Relaxed point defects in SrGe4O9 (P321)

Each is one defect in a periodic cell, named by the atoms that it adds and removes. Nearby atoms may have rearranged, and its site needn't be the most stable one. Unless it was free, the lattice is the bulk crystal's, which may come from another functional.

F in place of one O atom (FGe24O53Sr6, charge +1), loosely relaxed in r2SCAN:
84
Lattice="0 0 -9.5392 5.688 -9.852 0 -5.688 -9.852 0" pbc="T T T"
Ge -0.036 -13.101 -9.077
O -0.188 -8.148 -8.919
O 1.437 -6.015 -8.894
O -1.103 -5.647 -8.749
O 4.535 -10.829 -8.531
O -4.203 -10.447 -8.528
O -0.269 -18.222 -8.401
O -1.652 -12.688 -8.349
F -0.16 -14.905 -8.191
O 2.612 -8.808 -8.194
O -3.285 -7.596 -8.189
O 0.699 -3.282 -8.132
Ge 0.959 -8.457 -7.63
O 0.903 -12.816 -7.478
Ge -2.142 -6.395 -7.528
Ge 1.01 -4.956 -7.547
Ge -4.582 -11.617 -7.265
Ge 3.762 -9.848 -7.276
Ge 0.952 -17.772 -7.182
O 2.684 -14.75 -7.139
O 0.166 -9.957 -7.07
Ge -2.122 -13.285 -6.776
O 2.637 -4.928 -6.769
Ge 0.988 -14.574 -6.558
Ge 1.047 -11.354 -6.431
O 2.787 -11.106 -6.375
O 1.258 -7.287 -6.355
O -3.085 -11.883 -6.252
O 0.506 -16.311 -6.226
O -1.475 -7.345 -6.192
O -0.148 -5.03 -6.213
O -0.108 -1.466 -6.017
O -4.277 -9.114 -5.948
O 4.449 -8.912 -5.932
O -0.804 -13.99 -5.79
Ge -0.06 -6.615 -5.205
O 1.573 -13.664 -5.105
O 0.088 -11.478 -4.974
Sr -1.631 -3.28 -4.98
Sr -1.832 -16.478 -4.853
Sr -2.002 -9.779 -4.893
Ge -5.641 -9.817 -4.845
Ge 0.004 -13.185 -4.215
O -0.2 -8.157 -4.173
O 1.404 -6.079 -4.118
O -1.108 -5.636 -3.963
O 4.524 -10.813 -3.762
O -4.217 -10.447 -3.762
O -0.254 -18.2 -3.638
O -1.664 -12.633 -3.623
O -0.111 -14.839 -3.379
O 2.609 -8.793 -3.421
O -3.285 -7.581 -3.371
O 0.658 -3.273 -3.4
Ge 0.958 -8.392 -2.877
Ge 0.971 -4.948 -2.826
O 0.949 -12.711 -2.675
Ge -2.14 -6.377 -2.721
Ge -4.603 -11.618 -2.5
Ge 3.746 -9.846 -2.503
Ge 0.942 -17.772 -2.381
O 2.7 -14.755 -2.254
O 0.129 -9.874 -2.297
Ge -2.142 -13.295 -2.076
O 2.629 -4.945 -2.114
Ge 0.914 -14.635 -1.869
Ge 1.03 -11.256 -1.685
O -3.115 -11.912 -1.501
O 2.77 -11.034 -1.538
O 1.316 -7.311 -1.534
O 0.484 -16.367 -1.375
O -1.409 -7.355 -1.437
O -0.13 -5.032 -1.448
O -4.281 -9.159 -1.191
O 4.472 -8.918 -1.178
O -0.13 -1.498 -1.246
O -0.904 -13.956 -0.979
Ge -0.02 -6.605 -0.421
O 1.46 -13.774 -0.327
O 0.1 -11.404 -0.198
Sr -2.011 -9.714 -0.172
Sr 3.739 -6.704 -0.22
Sr -1.704 -3.33 -0.229
Ge -5.64 -9.848 -0.079

F in place of one O atom (FGe24O53Sr6, charge -1), loosely relaxed in r2SCAN:
84
Lattice="0 0 -9.5392 5.688 -9.852 0 -5.688 -9.852 0" pbc="T T T"
Sr -1.765 -16.529 -9.515
O -0.041 -8.147 -8.955
Ge -0.352 -13.061 -8.929
O 1.566 -5.979 -8.922
O -0.941 -5.691 -8.847
O 4.429 -10.81 -8.543
O -4.266 -10.514 -8.536
O -0.156 -18.21 -8.432
O -3.102 -7.677 -8.259
O -0.21 -14.75 -8.155
O 0.38 -3.276 -8.214
O 2.721 -8.799 -8.079
O 1.137 -12.64 -7.81
O -1.504 -12.216 -7.731
Ge 0.93 -4.889 -7.655
Ge 1.052 -8.456 -7.62
Ge -1.982 -6.414 -7.601
O 2.737 -14.772 -7.534
Ge -4.571 -7.985 -7.257
Ge -4.508 -11.756 -7.236
O 0.173 -9.891 -7.062
Ge 3.796 -9.947 -7.145
Ge 1.051 -14.678 -6.905
O 2.5 -4.747 -6.774
Ge 0.983 -11.385 -6.564
Ge -2.406 -13.02 -6.414
O 0.71 -16.372 -6.322
O 2.722 -11.092 -6.25
O 1.273 -7.277 -6.347
O -0.279 -5.097 -6.341
O -1.476 -7.381 -6.199
O -0.201 -1.35 -6.089
O -4.205 -9.136 -5.964
O 4.433 -8.853 -5.894
O -1.12 -13.941 -5.472
O 1.507 -13.769 -5.446
Ge -0.06 -6.605 -5.234
O 0.036 -11.54 -5.102
Ge 0.037 -19.569 -4.861
Sr -1.824 -16.318 -4.852
F -2.671 -12.019 -4.892
Sr -1.782 -3.179 -4.916
Sr -1.943 -9.666 -4.781
Ge 0.138 -13.213 -4.294
O 1.373 -5.971 -4.25
O -0.156 -8.098 -4.106
O -1.207 -5.632 -4.045
O -0.192 -18.05 -3.723
O -4.283 -10.314 -3.742
O 4.605 -10.813 -3.622
O 0.45 -3.214 -3.514
O 0.072 -14.863 -3.403
O 2.597 -9.018 -3.409
O -3.212 -7.618 -3.283
O 1.554 -12.674 -3.16
Ge 1.055 -4.815 -2.977
O -0.862 -12.419 -2.839
Ge 0.984 -8.557 -2.824
O -2.866 -14.528 -2.714
Ge -1.992 -6.455 -2.699
Ge 0.821 -1.693 -2.611
Ge 0.944 -17.832 -2.388
O 0.113 -10.014 -2.347
Ge 3.605 -10.043 -2.32
Ge 1.099 -14.779 -1.973
O -2.807 -5.056 -1.952
Ge -2.172 -13.128 -1.903
Ge 0.807 -11.64 -1.828
O -3.331 -11.828 -1.673
O 1.49 -7.383 -1.588
O -1.2 -7.435 -1.477
O 0.079 -5.065 -1.537
O 0.534 -16.4 -1.363
O 2.533 -11.104 -1.348
O -4.32 -9.204 -1.184
O 4.439 -8.957 -1.173
O -0.283 -1.531 -1.226
O 1.03 -13.504 -0.742
Ge 0.193 -6.635 -0.492
O -1.668 -13.898 -0.414
O -0.28 -11.491 -0.361
Sr -2.003 -9.705 -0.129
Sr -1.869 -3.281 -0.032
Ge 0.005 -0.038 -0.046

F in place of one O atom (FGe24O53Sr6, atomic moments summing to 0.7 μB), loosely relaxed in r2SCAN:
84
Lattice="0 0 -9.5392 5.688 -9.852 0 -5.688 -9.852 0" pbc="T T T"
Sr -1.794 -16.536 -9.519
Ge -0.308 -13.059 -8.964
O -0.03 -8.154 -8.956
O 1.58 -5.965 -8.901
O -0.907 -5.691 -8.816
O -4.253 -10.426 -8.57
O -0.163 -18.173 -8.455
O 4.555 -10.828 -8.415
O -3.086 -7.719 -8.285
O 0.362 -3.285 -8.293
O -0.252 -14.702 -8.067
O 2.684 -8.858 -8.075
O 1.135 -12.586 -7.838
O -1.573 -12.277 -7.79
Ge 0.899 -4.876 -7.658
O 2.704 -14.79 -7.632
Ge 1.027 -8.449 -7.594
Ge -2.005 -6.429 -7.631
Ge 0.907 -1.798 -7.361
Ge -4.56 -8.016 -7.281
Ge 3.749 -9.945 -7.097
O 0.141 -9.862 -6.981
Ge 1.078 -14.72 -6.882
O 2.451 -4.689 -6.744
Ge 0.966 -11.376 -6.563
Ge -2.11 -13.242 -6.435
O 0.776 -16.409 -6.322
O 1.271 -7.248 -6.344
O -0.27 -5.042 -6.315
O 2.684 -11.077 -6.186
O -1.488 -7.342 -6.204
O -4.232 -9.185 -5.99
O -0.272 -1.384 -5.996
O 4.431 -8.855 -5.878
O 1.555 -13.773 -5.457
O -1.039 -14.125 -5.354
F -2.839 -12.051 -5.318
O -0.101 -11.672 -5.206
Ge -0.079 -6.565 -5.235
Sr -1.932 -9.702 -4.877
Ge 0.042 -19.578 -4.835
Sr 3.773 -6.596 -4.766
Sr -1.798 -3.143 -4.798
Ge 0.229 -13.242 -4.249
O 1.352 -5.981 -4.217
O -0.197 -8.072 -4.118
O -1.206 -5.589 -4.03
O -4.254 -10.355 -3.762
O -0.18 -18.053 -3.716
O 4.604 -10.772 -3.572
O 0.451 -3.187 -3.456
O 2.574 -8.959 -3.422
O 0.206 -14.855 -3.329
O -3.199 -7.587 -3.296
O 1.598 -12.486 -3.232
Ge 1.05 -4.798 -2.961
O -0.853 -12.429 -2.885
Ge 0.948 -8.505 -2.833
O -2.864 -14.527 -2.72
Ge -1.965 -6.447 -2.697
Ge 0.852 -1.67 -2.556
Ge 0.977 -17.826 -2.411
O 0.084 -9.973 -2.364
Ge 3.564 -9.993 -2.325
Ge -2.141 -13.141 -1.914
Ge 0.815 -11.571 -1.859
O -2.785 -5.074 -1.9
Ge 1.123 -14.863 -1.842
O -3.282 -11.827 -1.649
O 1.503 -7.375 -1.576
O -1.178 -7.434 -1.477
O 0.083 -5.063 -1.518
O 0.535 -16.465 -1.294
O 2.513 -11.035 -1.312
O -4.328 -9.232 -1.242
O -0.26 -1.521 -1.174
O 4.398 -8.942 -1.15
O 1.091 -13.505 -0.72
O -1.567 -13.95 -0.47
Ge 0.211 -6.63 -0.479
O -0.287 -11.499 -0.4
Sr -1.991 -9.684 -0.212
Ge 5.678 -9.834 -0.074
Sr -1.891 -3.294 -0.068

One O vacancy (Ge36O80Sr9), relaxed in r2SCAN:
125
Lattice="-5.688 9.852 0 11.3761 0 0 -17.0641 9.852 -14.3088" pbc="T T T"
Sr -7.576 13.048 -14.299
Ge -17.075 16.501 -13.803
O -9.989 13.713 -13.722
O -12.588 13.899 -13.682
O -11.5 11.431 -13.616
O -15.651 9.226 -13.202
O -5.885 11.352 -13.163
O -12.567 18.751 -13.189
O -8.686 10.956 -12.879
O -14.627 11.977 -12.892
O -10.809 16.451 -12.892
O -18.442 17.313 -12.817
O -15.756 17.281 -12.765
O -17.128 14.98 -12.727
Ge -10.292 14.813 -12.405
Ge -10.388 11.038 -12.299
Ge -13.435 13.173 -12.344
Ge -10.381 17.915 -11.95
Ge -7.653 9.852 -11.924
Ge -16.069 11.641 -11.898
O -14.282 14.671 -11.93
O -8.594 14.885 -11.918
Ge -10.388 8.666 -11.549
Ge -7.747 16.383 -11.504
Ge -15.98 14.742 -11.443
O -10.068 12.275 -11.082
O -11.44 14.576 -11.121
O -3.25 7.727 -10.956
O -8.686 8.748 -10.969
O -12.754 12.243 -11.031
O -5.121 13.105 -10.956
O -5.885 8.352 -10.685
O -6.879 10.805 -10.659
O -4.275 10.478 -10.646
O -11.5 8.273 -10.232
O -6.9 15.657 -10.166
O -15.677 15.843 -10.126
Ge -11.387 13.055 -10.044
Sr -7.576 6.656 -9.549
Ge -5.691 9.864 -9.532
Sr -7.534 13.139 -9.528
Sr -2.052 9.847 -9.427
Ge 0.017 6.715 -9.105
O -10.005 13.709 -8.957
O -12.587 14.003 -8.953
O -11.546 11.579 -8.905
O -6.916 8.934 -8.408
O -4.295 9.246 -8.393
O -5.875 11.385 -8.401
O -5.108 6.63 -8.166
O -8.768 10.93 -8.101
O -3.208 11.96 -8.115
O -10.014 7.427 -8.04
O -1.305 7.495 -8.032
O -5.779 15.028 -7.993
Ge -10.288 14.851 -7.657
Ge -10.416 11.351 -7.594
Ge -13.428 13.224 -7.642
O -2.873 5.059 -7.282
Ge -4.666 8.042 -7.165
O -2.939 14.693 -7.238
Ge -7.725 9.845 -7.141
Ge -4.674 11.63 -7.143
O -11.238 9.916 -6.993
Ge -1.994 6.494 -6.756
Ge 1.064 4.872 -6.725
Ge 0.97 8.403 -6.648
O -5.707 4.871 -6.305
O -1.315 12.38 -6.309
O -10.009 12.477 -6.326
O -3.198 7.696 -6.213
O -5.132 13.095 -6.23
O -8.736 8.75 -6.146
O -5.855 8.325 -5.901
O -4.258 10.483 -5.88
O -6.892 10.771 -5.897
O -1.23 5.667 -5.407
O 1.393 5.944 -5.388
O -0.152 8.04 -5.361
Ge -11.375 13.179 -5.259
Sr -7.534 6.636 -4.77
Ge -5.661 9.852 -4.77
Sr -1.92 9.852 -4.77
Sr -7.534 13.068 -4.769
Ge 0.001 6.525 -4.28
O -4.295 3.908 -4.151
O -0.152 11.664 -4.178
O 4.458 4.185 -4.132
O -4.258 9.221 -3.659
O -6.892 8.933 -3.642
O -5.855 11.379 -3.638
O -8.736 10.954 -3.393
O -5.132 6.609 -3.309
O -3.198 12.008 -3.327
O -0.019 4.981 -3.235
O 1.367 7.227 -3.213
O -1.315 7.324 -3.23
Ge 0.97 11.301 -2.891
Ge 3.695 3.358 -2.783
Ge -4.624 4.98 -2.814
O 0.138 9.788 -2.546
Ge 1.022 1.81 -2.374
Ge -4.674 8.074 -2.396
Ge 3.651 9.859 -2.398
O 2.815 4.793 -2.257
O -2.939 5.011 -2.301
Ge 1.088 4.853 -1.882
Ge -2.052 6.48 -1.897
Ge 0.96 8.353 -1.945
O 4.383 2.357 -1.507
O 7.05 2.425 -1.499
O 5.597 4.676 -1.547
O 0.58 3.222 -1.373
O -3.208 7.744 -1.424
O 2.608 8.774 -1.438
O -1.228 0.918 -1.131
O 5.501 8.319 -1.139
O -4.295 10.458 -1.146
O -1.211 5.701 -0.586
O 1.371 5.995 -0.583
O -0.17 8.125 -0.634
Ge 5.705 3.137 -0.435
Sr -2.052 9.857 -0.112
Sr 3.842 6.565 -0.011
Ge 5.685 9.84 -0.008
